Relaxed structures: P63/mmc Mg(0001) on I-43d Y2C3(100)

15 cells of Mg(0001) on 2 of Y2C3(100), with [25-70] along [01-1]; the film is strained by +4.7% and +0.7% in the plane and −1.3% along its normal. The learned potential PET-MAD placed the film on the substrate, for up to three pairs of terminations. DFT then relaxed up to 6 Å on each side of the interface, with the rest of the substrate held and the rest of the film rigid, and the same atoms of each slab alone.

The interface (C72Mg75Y48), relaxed in r2SCAN+rVV10:
195
Lattice="8.2206 8.2206 0 -8.2206 8.2206 0 0 0 38.4" pbc="T T F"
C -1.64 1.657 7.126
C -2.46 6.549 7.133
C 5.761 6.549 7.133
C -1.64 9.878 7.126
C -0.481 2.022 7.468
C -3.622 6.191 7.473
C 4.598 6.191 7.473
C -6.163 8.212 7.511
C 2.058 8.212 7.511
C -0.481 10.243 7.468
Y -0.41 7.745 7.684
Y -3.689 8.686 7.686
Y 4.532 8.686 7.686
Y -0.41 15.966 7.684
Y 1.525 2.493 8.85
C -6.151 8.227 8.809
C 2.07 8.227 8.809
Y 1.525 10.714 8.85
Y -5.629 5.739 8.859
Y 2.592 5.739 8.859
C 0.327 4.603 9.091
C -4.423 11.842 9.086
C 3.798 11.842 9.086
C 0.327 12.824 9.091
C 0.041 5.832 9.444
C -4.15 10.611 9.437
C 4.071 10.611 9.437
C 0.041 14.053 9.444
C -2.048 8.219 9.611
C 6.172 8.219 9.611
Y -1.65 2.431 9.717
Y -2.457 5.786 9.722
Y 5.764 5.786 9.722
Y -1.65 10.652 9.717
Y -7.796 7.795 10.929
Y 0.424 7.795 10.929
Y -4.532 8.646 10.927
Y 3.689 8.646 10.927
C -2.058 8.221 10.954
C 6.162 8.221 10.954
C 0.328 2.084 11.059
C -4.443 6.13 11.087
C 3.777 6.13 11.087
C 0.328 10.305 11.059
C 1.649 2.013 11.318
C -5.766 6.271 11.317
C 2.455 6.271 11.317
C 1.65 10.234 11.318
Y 3.683 3.689 11.728
C -2.051 4.107 11.66
Y 0.426 4.521 11.726
Y 3.683 11.91 11.728
C -2.051 12.328 11.66
Y 0.426 12.741 11.726
Y -1.642 1.642 12.951
C -2.055 4.11 13.003
Y -2.468 6.578 12.951
Y 5.753 6.578 12.951
Y -1.642 9.863 12.951
C -2.055 12.331 13.003
C 0 6.527 13.364
C 0 7.86 13.364
C -4.11 8.582 13.364
C 4.11 8.582 13.364
C -4.11 9.915 13.364
C 4.11 9.915 13.364
C 0 14.747 13.364
C 0 16.08 13.364
Y 1.648 1.669 13.778
C 2.048 4.111 13.764
Y -5.756 6.56 13.778
Y 2.455 6.567 13.762
Y 1.657 9.874 13.764
C 2.06 12.335 13.752
Y -0.352 4.501 15.02
Y -3.742 11.946 14.974
Y 4.495 11.939 14.99
Y -0.357 12.715 14.982
C 2.053 4.128 15.13
C 2.069 12.332 15.114
C -0.382 2.098 15.332
C -3.728 6.15 15.324
C -1.701 1.904 15.401
C 4.477 6.133 15.438
C 5.807 6.322 15.388
C -1.68 10.069 15.383
C -0.355 10.296 15.403
C -2.423 6.358 15.466
Y 7.725 7.81 15.722
Y -0.425 7.808 15.832
C 2.055 8.216 15.765
Y 4.524 8.637 15.782
Y -3.684 8.686 15.827
C -6.284 8.228 16.14
Y 1.676 2.4 17.01
Y -5.699 5.746 17.04
Y 2.503 5.766 16.994
Y 1.659 10.63 16.956
C 2.096 8.193 17.125
C -4.088 10.726 17.333
C -5.67 8.187 17.357
C -3.752 3.82 17.489
C 4.058 10.729 17.501
C -0.298 12.672 17.498
C 0.113 13.973 17.515
C -0.282 4.377 17.558
C -3.822 12.007 17.615
C 0.125 5.669 17.665
Y -1.596 10.706 17.746
Y -1.667 2.454 17.814
Y -2.405 14.016 17.768
Y -2.39 5.772 17.918
C 6.213 8.232 17.872
C -1.834 8.247 17.993
Y -7.795 7.828 18.719
Y 3.83 8.649 18.843
Y 0.418 7.707 18.918
Y -4.26 8.8 19.11
C 6.246 8.166 19.237
C -1.887 8.483 19.344
Mg 3.49 11.797 19.483
Mg 0.341 12.806 19.689
Mg 0.343 4.551 19.795
Mg -4.194 12.206 20.019
Mg 1.665 1.957 20.93
Mg 1.302 10.118 20.863
Mg -1.776 10.214 20.929
Mg -1.238 1.301 20.986
Mg -4.798 6.105 20.966
Mg 5.799 6.747 20.986
Mg -2.358 4.197 21.144
Mg 2.518 6.611 21.115
Mg -1.791 7.181 21.135
Mg 4.111 9.754 21.625
Mg 0.713 15.255 21.598
Mg -4.278 8.911 22.962
Mg 0.484 6.188 23.399
Mg 0.593 11.771 23.415
Mg 2.319 3.611 23.487
Mg -2.701 11.729 23.53
Mg -0.936 3.403 23.617
Mg -1.019 8.972 23.629
Mg 3.841 11.798 23.627
Mg 0.707 0.833 23.719
Mg -2.725 6.159 23.704
Mg 3.986 6.239 23.677
Mg 2.178 8.912 23.678
Mg -5.912 6.234 23.836
Mg 5.73 8.88 23.774
Mg -1.04 14.391 23.764
Mg -0.998 1.599 26.183
Mg -2.642 4.34 26.183
Mg 0.646 4.34 26.183
Mg 3.934 4.34 26.183
Mg -4.287 7.08 26.183
Mg -0.998 7.08 26.183
Mg 2.29 7.08 26.183
Mg 5.578 7.08 26.183
Mg -5.931 9.82 26.183
Mg -2.642 9.82 26.183
Mg 0.646 9.82 26.183
Mg 3.934 9.82 26.183
Mg -0.998 12.56 26.183
Mg 2.29 12.56 26.183
Mg 0.646 15.3 26.183
Mg 0.645 0.738 28.746
Mg -0.999 3.478 28.746
Mg 2.289 3.478 28.746
Mg -5.931 6.219 28.746
Mg -2.643 6.219 28.746
Mg 0.645 6.219 28.746
Mg 3.934 6.219 28.746
Mg -4.287 8.959 28.746
Mg -0.999 8.959 28.746
Mg 2.289 8.959 28.746
Mg 5.578 8.959 28.746
Mg -2.643 11.699 28.746
Mg 0.645 11.699 28.746
Mg 3.934 11.699 28.746
Mg -0.999 14.439 28.746
Mg -1 1.602 31.324
Mg -2.644 4.342 31.324
Mg 0.645 4.342 31.324
Mg 3.933 4.342 31.324
Mg -4.288 7.082 31.324
Mg -1 7.082 31.324
Mg 2.289 7.082 31.324
Mg 5.577 7.082 31.324
Mg -5.932 9.822 31.324
Mg -2.644 9.822 31.324
Mg 0.645 9.822 31.324
Mg 3.933 9.822 31.324
Mg -1 12.562 31.324
Mg 2.289 12.562 31.324
Mg 0.645 15.303 31.324

The strained slab of P63/mmc Mg(0001) alone (Mg75), relaxed in r2SCAN+rVV10:
75
Lattice="8.2206 8.2206 0 -8.2206 8.2206 0 0 0 24" pbc="T T F"
Mg -1.036 1.58 6.873
Mg -2.679 4.322 6.86
Mg 0.611 4.324 6.863
Mg 3.897 4.321 6.862
Mg -4.324 7.062 6.863
Mg -1.032 7.061 6.863
Mg 2.254 7.062 6.863
Mg 5.543 7.062 6.864
Mg -5.971 9.802 6.873
Mg -2.677 9.804 6.864
Mg 0.61 9.8 6.863
Mg 3.897 9.802 6.861
Mg -1.033 12.541 6.864
Mg 2.255 12.544 6.861
Mg 0.608 15.282 6.864
Mg 0.616 0.726 9.44
Mg -1.03 3.468 9.439
Mg 2.258 3.471 9.442
Mg -5.962 6.209 9.44
Mg -2.675 6.211 9.441
Mg 0.61 6.208 9.443
Mg 3.9 6.21 9.441
Mg -4.318 8.95 9.441
Mg -1.032 8.952 9.441
Mg 2.258 8.95 9.44
Mg 5.542 8.951 9.442
Mg -2.676 11.692 9.441
Mg 0.613 11.689 9.442
Mg 3.899 11.689 9.439
Mg -1.033 14.431 9.442
Mg -1.031 1.575 11.999
Mg -2.675 4.315 11.999
Mg 0.613 4.315 11.999
Mg 3.901 4.315 11.999
Mg -4.319 7.055 11.999
Mg -1.031 7.055 11.999
Mg 2.257 7.055 11.999
Mg 5.546 7.055 11.999
Mg -5.963 9.795 11.999
Mg -2.675 9.795 11.999
Mg 0.613 9.795 11.999
Mg 3.901 9.795 11.999
Mg -1.031 12.535 11.999
Mg 2.257 12.535 11.999
Mg 0.613 15.275 11.999
Mg 0.613 0.713 14.562
Mg -1.031 3.454 14.562
Mg 2.257 3.454 14.562
Mg -5.964 6.194 14.562
Mg -2.675 6.194 14.562
Mg 0.613 6.194 14.562
Mg 3.901 6.194 14.562
Mg -4.32 8.934 14.562
Mg -1.031 8.934 14.562
Mg 2.257 8.934 14.562
Mg 5.545 8.934 14.562
Mg -2.675 11.674 14.562
Mg 0.613 11.674 14.562
Mg 3.901 11.674 14.562
Mg -1.031 14.414 14.562
Mg -1.032 1.577 17.14
Mg -2.676 4.317 17.14
Mg 0.612 4.317 17.14
Mg 3.9 4.317 17.14
Mg -4.32 7.057 17.14
Mg -1.032 7.057 17.14
Mg 2.256 7.057 17.14
Mg 5.544 7.057 17.14
Mg -5.965 9.797 17.14
Mg -2.676 9.797 17.14
Mg 0.612 9.797 17.14
Mg 3.9 9.797 17.14
Mg -1.032 12.537 17.14
Mg 2.256 12.538 17.14
Mg 0.612 15.278 17.14

The interface (C72Mg75Y48), relaxed in r2SCAN+rVV10:
195
Lattice="8.2206 8.2206 0 -8.2206 8.2206 0 0 0 38.4" pbc="T T F"
C -1.616 1.637 7.052
C -1.616 9.857 7.052
C -0.466 2.011 7.424
C -0.466 10.232 7.424
C -6.087 8.033 7.475
C 2.134 8.033 7.475
Y -3.74 8.849 7.649
Y 4.481 8.849 7.649
Y -0.323 7.802 7.725
Y -0.323 16.023 7.725
Y 1.537 2.527 8.823
C -6.252 8.252 8.763
C 1.969 8.252 8.763
Y 1.537 10.748 8.823
Y -5.72 5.798 8.913
Y 2.501 5.798 8.913
C -4.413 11.983 9.002
C 3.807 11.983 9.002
C 0.306 4.609 9.055
C 0.306 12.829 9.055
C -0.055 5.856 9.269
C -4.142 10.724 9.315
C 4.079 10.724 9.315
C -0.055 14.076 9.269
C -2.4 8.176 9.415
C 5.821 8.176 9.415
Y -1.66 2.359 9.668
Y -1.66 10.58 9.668
Y -2.521 5.741 9.753
Y 5.7 5.741 9.753
C -2.042 8.147 10.737
C 6.178 8.147 10.737
Y -4.529 8.673 10.844
Y 3.692 8.673 10.844
Y -7.76 7.822 10.901
Y 0.46 7.822 10.901
C 0.32 2.101 11.053
C -4.497 6.129 11.15
C 3.724 6.129 11.15
C 0.32 10.321 11.053
C 1.655 2.048 11.262
C -5.822 6.357 11.265
C 2.398 6.357 11.265
C 1.655 10.268 11.262
C -2.069 4.168 11.586
C -2.069 12.389 11.586
Y 0.388 4.523 11.662
Y -4.541 11.897 11.668
Y 3.68 11.897 11.668
Y 0.388 12.744 11.662
Y -1.642 1.642 12.881
C -2.055 4.11 12.933
Y -2.468 6.578 12.881
Y 5.753 6.578 12.881
Y -1.642 9.863 12.881
C -2.055 12.331 12.933
C 0 6.527 13.294
C 0 7.86 13.294
C -4.11 8.582 13.294
C 4.11 8.582 13.294
C -4.11 9.915 13.294
C 4.11 9.915 13.294
C 0 14.747 13.294
C 0 16.08 13.294
Y 1.642 1.642 13.707
C 2.055 4.11 13.655
Y -5.753 6.578 13.707
Y 2.468 6.578 13.707
Y 1.642 9.863 13.707
C 2.055 12.331 13.655
Y -0.383 4.518 14.928
Y -3.726 11.94 14.947
Y 4.496 11.938 14.916
Y -0.391 12.735 14.911
C 2.061 4.134 15.015
C 2.058 12.35 15.006
C -1.695 1.907 15.348
C -2.434 6.277 15.331
C 5.775 6.314 15.333
C -0.379 2.099 15.435
C -1.696 10.183 15.361
C -3.761 6.136 15.483
C 4.464 6.149 15.504
C -0.378 10.305 15.475
Y -0.415 7.784 15.727
Y 7.791 7.793 15.718
C -6.161 8.181 15.678
Y -3.691 8.638 15.738
C 2.078 8.157 15.755
Y 4.531 8.649 15.803
Y 2.446 5.736 16.928
Y 2.41 13.955 16.868
Y 1.62 2.382 16.961
C -6.233 8.177 17.02
Y 1.616 10.643 16.969
C 2.028 8.207 17.094
C -0.053 14.087 17.096
C -0.011 5.857 17.182
C 4.081 10.678 17.241
C -4.17 10.71 17.376
C 4.415 11.918 17.529
C -3.775 12.002 17.483
C -0.008 12.821 17.52
C -0.226 4.596 17.559
Y -1.564 2.471 17.837
Y -2.509 5.739 17.784
Y 5.759 5.773 17.822
C -2.153 8.214 17.798
C 6.038 8.252 17.928
Y -1.652 10.61 17.912
Y -4.516 8.683 18.831
Y 0.397 7.734 18.925
Y 0.365 16.009 18.868
C -2.09 7.98 19.111
Y 3.733 8.974 19.067
C 0.33 10.145 19.112
C 0.418 2.014 19.253
C 6.116 8.259 19.277
C 1.71 1.731 19.464
C 1.591 10.087 19.58
Mg -4.704 11.714 19.564
Mg 0.534 12.368 19.582
Mg 0.271 4.253 19.868
Mg -5.119 5.925 20.557
Mg 2.673 6.136 20.733
Mg -1.151 1.456 20.962
Mg -2.775 4.004 21.029
Mg -2.115 7.057 21.023
Mg 5.573 7.128 21.108
Mg -2.083 12.51 21.143
Mg -0.253 9.901 21.242
Mg 2.578 11.121 21.298
Mg -6.187 8.875 21.446
Mg -3.251 9.834 21.486
Mg 0.277 14.464 21.624
Mg 0.333 6.021 22.948
Mg 2.065 3.271 23.405
Mg 1.972 8.798 23.472
Mg -1.175 3.293 23.636
Mg 5.213 8.867 23.61
Mg 0.36 11.686 23.576
Mg 0.211 0.476 23.728
Mg -2.901 5.949 23.704
Mg 3.635 6.016 23.658
Mg -1.307 8.698 23.734
Mg 2.143 14.261 23.797
Mg -4.529 8.705 23.868
Mg -2.941 11.503 23.869
Mg 3.743 11.553 23.853
Mg -1.471 14.238 23.858
Mg -1.291 1.393 26.25
Mg -2.935 4.133 26.25
Mg 0.353 4.133 26.25
Mg 3.641 4.133 26.25
Mg -4.58 6.873 26.25
Mg -1.291 6.873 26.25
Mg 1.997 6.873 26.25
Mg 5.285 6.873 26.25
Mg -6.224 9.613 26.25
Mg -2.935 9.613 26.25
Mg 0.353 9.613 26.25
Mg 3.641 9.613 26.25
Mg -1.291 12.354 26.25
Mg 1.997 12.354 26.25
Mg 0.353 15.094 26.25
Mg 0.352 0.532 28.812
Mg -1.292 3.272 28.812
Mg 1.996 3.272 28.812
Mg -2.936 6.012 28.812
Mg 0.352 6.012 28.812
Mg 3.641 6.012 28.812
Mg -4.58 8.752 28.812
Mg -1.292 8.752 28.812
Mg 1.996 8.752 28.812
Mg 5.285 8.752 28.812
Mg -2.936 11.493 28.812
Mg 0.352 11.492 28.812
Mg 3.641 11.492 28.812
Mg -1.292 14.233 28.812
Mg 1.996 14.233 28.812
Mg -1.293 1.395 31.391
Mg -2.937 4.135 31.391
Mg 0.352 4.135 31.391
Mg 3.64 4.135 31.391
Mg -4.581 6.875 31.391
Mg -1.293 6.875 31.391
Mg 1.996 6.875 31.391
Mg 5.284 6.875 31.391
Mg -6.225 9.616 31.391
Mg -2.937 9.616 31.391
Mg 0.351 9.616 31.391
Mg 3.64 9.616 31.391
Mg -1.293 12.356 31.391
Mg 1.996 12.356 31.391
Mg 0.351 15.096 31.391

The interface (C72Mg75Y48), relaxed in r2SCAN+rVV10:
195
Lattice="8.2206 8.2206 0 -8.2206 8.2206 0 0 0 38.4" pbc="T T F"
C -6.061 8.293 7.184
C 2.159 8.293 7.184
Y -0.163 7.52 7.34
Y -0.163 15.741 7.34
Y -3.666 8.657 7.587
Y 4.555 8.657 7.587
C -6.065 8.152 8.501
C 2.156 8.152 8.501
Y 1.766 2.403 8.631
Y 1.766 10.624 8.631
C 0.419 4.337 8.714
Y -5.685 5.712 8.685
Y 2.536 5.712 8.685
C -3.948 10.696 8.749
C 4.272 10.696 8.749
C 0.419 12.558 8.714
C -0.04 5.581 8.793
C -4.279 11.979 8.76
C 3.942 11.979 8.76
C -0.04 13.801 8.793
C -1.529 8.294 8.96
C 6.692 8.294 8.96
Y -1.537 2.548 9.424
Y -1.537 10.768 9.424
Y -2.487 5.907 9.494
Y 5.734 5.907 9.494
C -2.157 8.359 10.187
C 6.064 8.359 10.187
Y -7.799 7.828 10.575
Y 0.422 7.828 10.575
Y -4.585 8.593 10.673
Y 3.635 8.593 10.673
C 0.393 2.1 10.884
C -4.481 6.123 10.919
C 3.739 6.123 10.919
C 0.393 10.321 10.884
C 1.728 1.899 10.985
C -5.837 6.238 11.013
C 2.384 6.237 11.013
C 1.728 10.12 10.985
C -2.036 4.112 11.283
C -2.036 12.332 11.283
Y 0.423 4.541 11.398
Y -4.482 11.926 11.408
Y 3.739 11.926 11.408
Y 0.423 12.762 11.398
Y -1.657 1.68 12.595
C -2.061 4.125 12.642
Y -1.657 9.901 12.595
C -2.061 12.345 12.642
Y -2.469 6.553 12.663
Y 5.752 6.553 12.663
C 0 6.527 13.02
C 0 7.86 13.02
C -4.11 8.582 13.02
C 4.11 8.582 13.02
C -4.11 9.915 13.02
C 4.11 9.915 13.02
C 0 14.747 13.02
C 0 16.08 13.02
Y 1.642 1.642 13.433
C 2.055 4.11 13.381
Y -5.753 6.578 13.433
Y 2.468 6.578 13.433
Y 1.642 9.863 13.433
C 2.055 12.331 13.381
Y -3.709 3.727 14.64
Y -0.395 4.52 14.642
C 2.066 4.15 14.733
Y -3.684 11.948 14.665
C 2.051 12.319 14.734
Y -0.411 12.731 14.669
C -1.676 1.959 15.071
C 5.793 6.162 15.1
C -2.431 6.258 15.096
C -1.671 10.274 15.082
C -0.357 2.093 15.21
C -3.76 6.153 15.235
C 4.483 6.158 15.337
C -0.364 10.303 15.328
C 2.059 8.245 15.398
C -6.162 8.256 15.388
Y -0.405 7.812 15.463
Y -3.693 8.652 15.483
Y 4.526 8.65 15.457
Y -0.406 16.03 15.49
Y 1.657 2.427 16.625
Y -5.766 5.811 16.637
Y 2.485 5.817 16.688
C -6.175 8.228 16.735
C 2.069 8.226 16.741
Y 1.64 10.634 16.677
C 0.006 5.836 16.934
C -4.097 10.623 16.929
C 4.116 10.623 16.944
C -0.008 14.064 16.912
C -0.308 4.606 17.248
C 4.426 11.858 17.238
C -3.844 11.871 17.297
C -0.215 12.817 17.314
Y -1.544 2.496 17.584
Y -2.561 5.746 17.589
C -2.128 8.243 17.58
C 6.252 8.218 17.562
Y 5.7 5.772 17.706
Y -1.564 10.679 17.699
Y 0.411 7.741 18.645
Y -4.54 8.614 18.645
Y 3.723 8.689 18.644
Y -7.788 7.856 18.656
C -2.05 7.998 18.885
C 6.174 8.461 18.867
C 0.563 2.323 18.994
C -4.666 5.92 19.025
C 3.625 6.107 19.009
C 0.522 10.325 18.976
C 1.814 1.924 19.1
C -5.913 6.332 19.125
C 2.397 6.501 19.3
C 1.738 9.935 19.311
Mg 3.688 3.77 19.481
Mg 0.508 12.658 19.479
Mg -0.422 4.156 20.248
Mg -3.59 4.175 20.373
Mg 6.218 9.411 20.826
Mg -1.956 7.073 20.863
Mg 4.6 6.696 21.08
Mg -0.306 9.779 21.071
Mg -2.005 12.35 21.13
Mg -6.791 9.618 21.228
Mg 1.382 6.721 21.336
Mg -5.402 6.837 21.258
Mg 2.886 9.844 21.292
Mg -3.546 9.717 21.384
Mg -0.382 14.908 21.444
Mg -1.948 3.351 23.354
Mg 1.316 3.454 23.485
Mg -3.516 6.099 23.544
Mg -0.232 11.656 23.542
Mg -0.354 0.629 23.624
Mg 4.639 8.804 23.576
Mg 3.021 11.711 23.562
Mg -0.376 6.051 23.655
Mg 2.982 6.095 23.738
Mg -5.248 8.849 23.733
Mg -1.882 8.854 23.677
Mg 1.326 8.854 23.682
Mg -3.656 11.62 23.665
Mg -2.031 14.264 23.747
Mg 1.365 14.338 23.784
Mg 1.34 1.476 26.183
Mg -3.592 4.217 26.183
Mg -0.304 4.217 26.183
Mg 2.985 4.217 26.183
Mg -5.236 6.957 26.183
Mg -1.948 6.957 26.183
Mg 1.34 6.957 26.183
Mg 4.629 6.957 26.183
Mg -3.592 9.697 26.183
Mg -0.304 9.697 26.183
Mg 2.985 9.697 26.183
Mg 6.273 9.697 26.183
Mg -1.948 12.437 26.183
Mg 1.34 12.437 26.183
Mg -0.304 15.177 26.183
Mg -0.304 0.615 28.745
Mg -1.948 3.355 28.745
Mg 1.34 3.355 28.745
Mg -3.592 6.096 28.745
Mg -0.304 6.096 28.745
Mg 2.984 6.096 28.745
Mg -5.236 8.836 28.745
Mg -1.948 8.836 28.745
Mg 1.34 8.836 28.745
Mg 4.628 8.836 28.745
Mg -3.592 11.576 28.745
Mg -0.304 11.576 28.745
Mg 2.984 11.576 28.745
Mg -1.948 14.316 28.745
Mg 1.34 14.316 28.745
Mg 1.339 1.479 31.324
Mg -3.593 4.219 31.324
Mg -0.305 4.219 31.324
Mg 2.983 4.219 31.324
Mg -5.237 6.959 31.324
Mg -1.949 6.959 31.324
Mg 1.339 6.959 31.324
Mg 4.627 6.959 31.324
Mg -3.593 9.699 31.324
Mg -0.305 9.699 31.324
Mg 2.983 9.699 31.324
Mg 6.271 9.699 31.324
Mg -1.949 12.439 31.324
Mg 1.339 12.439 31.324
Mg -0.305 15.18 31.324
